Relaxed structures from a DFT study of F2 adsorbed on Si(100)-(2×1), with one H on each dimer atom

They can include metastable forms and reference structures, such as a clean host or a free molecule. Learned potentials proposed many of the starting structures, and made any amorphous part.

A slab (F2H24Si56), relaxed in r2SCAN+rVV10 with the first 32 atoms held:
82
Lattice="10.8715 0 0 0 10.8715 0 0 0 27" pbc="T T F"
H 0.806 0.806 5.006
H 6.239 0.804 5
H 1.912 1.912 5.006
H 7.35 1.914 5
H 3.524 3.524 5.006
H 8.957 3.522 5
H 4.63 4.63 5.006
H 10.068 4.632 5
H 0.804 6.239 5
H 6.242 6.242 5.006
H 7.348 7.348 5.006
H 1.914 7.35 5
H 3.522 8.957 5
H 8.959 8.959 5.006
H 4.632 10.068 5
H 10.066 10.066 5.006
Si 0 0 5.928
Si 5.436 0 5.928
Si 2.718 2.718 5.928
Si 8.154 2.718 5.928
Si 0 5.436 5.928
Si 5.436 5.436 5.928
Si 2.718 8.154 5.928
Si 8.154 8.154 5.928
Si 4.077 1.359 7.287
Si 9.513 1.359 7.287
Si 1.359 4.077 7.287
Si 6.795 4.077 7.287
Si 4.077 6.795 7.287
Si 9.513 6.795 7.287
Si 1.359 9.513 7.287
Si 6.795 9.513 7.287
Si 8.128 0.026 8.646
Si 5.459 2.695 8.643
Si 10.855 2.724 8.642
Si 8.17 5.433 8.645
Si 2.696 5.457 8.643
Si 0.026 8.128 8.645
Si 5.43 8.17 8.642
Si 2.721 10.856 8.645
Si 4.078 4.076 9.918
Si 9.514 9.512 9.916
Si 1.332 1.337 9.961
Si 9.515 4.077 10.039
Si 6.817 6.822 9.961
Si 4.077 9.511 10.039
Si 6.793 1.361 10.087
Si 1.362 6.792 10.085
Si 2.714 2.714 11.234
Si 5.44 5.44 11.234
Si 8.188 8.201 11.296
Si 10.825 10.837 11.296
Si 8.169 2.748 11.451
Si 0 5.4 11.453
Si 2.754 8.154 11.453
Si 5.407 10.857 11.451
Si 9.558 1.324 12.74
Si 4.002 1.431 12.715
Si 1.441 3.997 12.728
Si 6.723 4.152 12.715
Si 4.157 6.713 12.727
Si 9.442 6.81 12.717
Si 6.83 9.468 12.74
Si 1.344 9.583 12.717
Si 4.932 3.222 13.924
Si 3.235 4.919 13.945
Si 2.22 0.519 13.956
Si 0.505 2.217 13.953
Si 7.635 5.934 13.956
Si 5.937 7.649 13.953
Si 0.077 8.077 13.987
Si 8 0.154 14.057
H 6.981 1.172 14.452
F 1.108 7.046 14.661
F 10.25 8.775 15.241
H 2.6 0.138 15.347
H 0.143 2.596 15.35
H 5.299 2.855 15.323
H 8.016 5.554 15.347
H 5.557 8.011 15.35
H 8.559 10.466 15.309
H 2.903 5.251 15.356

A slab (F2H24Si56), relaxed in r2SCAN+rVV10 with the first 32 atoms held:
82
Lattice="10.8715 0 0 0 10.8715 0 0 0 27" pbc="T T F"
H 0.806 0.806 5.006
H 6.239 0.804 5
H 1.912 1.912 5.006
H 7.35 1.914 5
H 3.524 3.524 5.006
H 8.957 3.522 5
H 4.63 4.63 5.006
H 10.068 4.632 5
H 0.804 6.239 5
H 6.242 6.242 5.006
H 7.348 7.348 5.006
H 1.914 7.35 5
H 3.522 8.957 5
H 8.959 8.959 5.006
H 4.632 10.068 5
H 10.066 10.066 5.006
Si 0 0 5.928
Si 5.436 0 5.928
Si 2.718 2.718 5.928
Si 8.154 2.718 5.928
Si 0 5.436 5.928
Si 5.436 5.436 5.928
Si 2.718 8.154 5.928
Si 8.154 8.154 5.928
Si 4.077 1.359 7.287
Si 9.513 1.359 7.287
Si 1.359 4.077 7.287
Si 6.795 4.077 7.287
Si 4.077 6.795 7.287
Si 9.513 6.795 7.287
Si 1.359 9.513 7.287
Si 6.795 9.513 7.287
Si 5.463 2.688 8.637
Si 8.172 5.417 8.629
Si 2.69 5.467 8.637
Si 0.008 8.145 8.642
Si 5.404 8.181 8.644
Si 2.728 10.866 8.648
Si 8.15 0.01 8.658
Si 10.866 2.721 8.653
Si 4.088 4.09 9.895
Si 6.804 6.803 9.907
Si 1.317 1.309 9.976
Si 9.569 9.551 9.966
Si 6.791 1.347 10.078
Si 9.499 4.062 10.051
Si 1.361 6.818 10.066
Si 4.053 9.517 10.077
Si 2.745 2.719 11.205
Si 5.484 5.396 11.216
Si 8.155 8.179 11.21
Si 10.809 5.496 11.429
Si 0.161 10.708 11.396
Si 5.41 0 11.48
Si 8.188 2.676 11.464
Si 2.68 8.185 11.487
Si 1.215 3.865 12.553
Si 4.22 6.773 12.621
Si 9.599 1.199 12.664
Si 3.964 1.434 12.731
Si 6.785 4.127 12.706
Si 9.413 6.911 12.724
Si 6.858 9.444 12.707
Si 1.512 9.343 13.226
H 2.085 4.722 13.623
Si 5.038 3.146 13.931
Si 7.66 5.935 13.934
Si 5.967 7.644 13.928
Si 8.613 10.375 13.948
Si 2.203 0.576 14.046
Si 0.424 2.169 13.954
Si 10.278 8.661 14.041
Si 3.625 5.063 14.066
F 2.372 8.468 14.398
H 0.039 2.72 15.286
H 5.388 2.783 15.335
H 8.043 5.559 15.326
H 5.529 7.995 15.308
H 8.194 10.803 15.316
H 2.673 0.492 15.462
H 10.392 8.181 15.452
F 3.278 5.437 15.578

A slab (H24Si56), relaxed in r2SCAN+rVV10 with the first 32 atoms held:
80
Lattice="10.8715 0 0 0 10.8715 0 0 0 27" pbc="T T F"
H 0.806 0.806 5.006
H 6.239 0.804 5
H 1.912 1.912 5.006
H 7.35 1.914 5
H 3.524 3.524 5.006
H 8.957 3.522 5
H 4.63 4.63 5.006
H 10.068 4.632 5
H 0.804 6.239 5
H 6.242 6.242 5.006
H 7.348 7.348 5.006
H 1.914 7.35 5
H 3.522 8.957 5
H 8.959 8.959 5.006
H 4.632 10.068 5
H 10.066 10.066 5.006
Si 0 0 5.928
Si 5.436 0 5.928
Si 2.718 2.718 5.928
Si 8.154 2.718 5.928
Si 0 5.436 5.928
Si 5.436 5.436 5.928
Si 2.718 8.154 5.928
Si 8.154 8.154 5.928
Si 4.077 1.359 7.287
Si 9.513 1.359 7.287
Si 1.359 4.077 7.287
Si 6.795 4.077 7.287
Si 4.077 6.795 7.287
Si 9.513 6.795 7.287
Si 1.359 9.513 7.287
Si 6.795 9.513 7.287
Si 8.13 0.025 8.639
Si 5.458 2.696 8.642
Si 10.85 2.738 8.646
Si 8.174 5.419 8.644
Si 2.695 5.459 8.643
Si 0.027 8.127 8.644
Si 5.416 8.175 8.646
Si 2.735 10.851 8.645
Si 1.35 1.35 9.932
Si 4.077 4.077 9.917
Si 6.804 6.804 9.932
Si 9.511 9.514 9.907
Si 6.796 1.358 10.079
Si 9.518 4.085 10.077
Si 1.362 6.792 10.088
Si 4.069 9.508 10.077
Si 2.718 2.715 11.233
Si 5.439 5.436 11.232
Si 8.187 8.158 11.246
Si 10.868 10.839 11.246
Si 5.423 0.004 11.468
Si 8.15 2.732 11.468
Si 10.867 5.44 11.488
Si 2.714 8.159 11.488
Si 9.613 1.314 12.701
Si 3.994 1.43 12.726
Si 1.438 4 12.723
Si 6.724 4.16 12.726
Si 4.154 6.716 12.723
Si 6.84 9.412 12.701
Si 9.487 6.916 12.752
Si 1.238 9.538 12.752
Si 2.209 0.473 13.933
Si 0.531 2.204 13.949
Si 4.934 3.22 13.94
Si 3.229 4.925 13.944
Si 7.681 5.945 13.933
Si 5.95 7.623 13.949
Si 8.447 10.579 13.935
Si 10.74 8.286 14.263
H 9.533 9.492 14.491
H 2.589 0.121 15.334
H 7.997 0.156 15.286
H 0.131 2.575 15.339
H 5.312 2.842 15.334
H 2.851 5.303 15.338
H 8.033 5.565 15.334
H 5.578 8.023 15.339
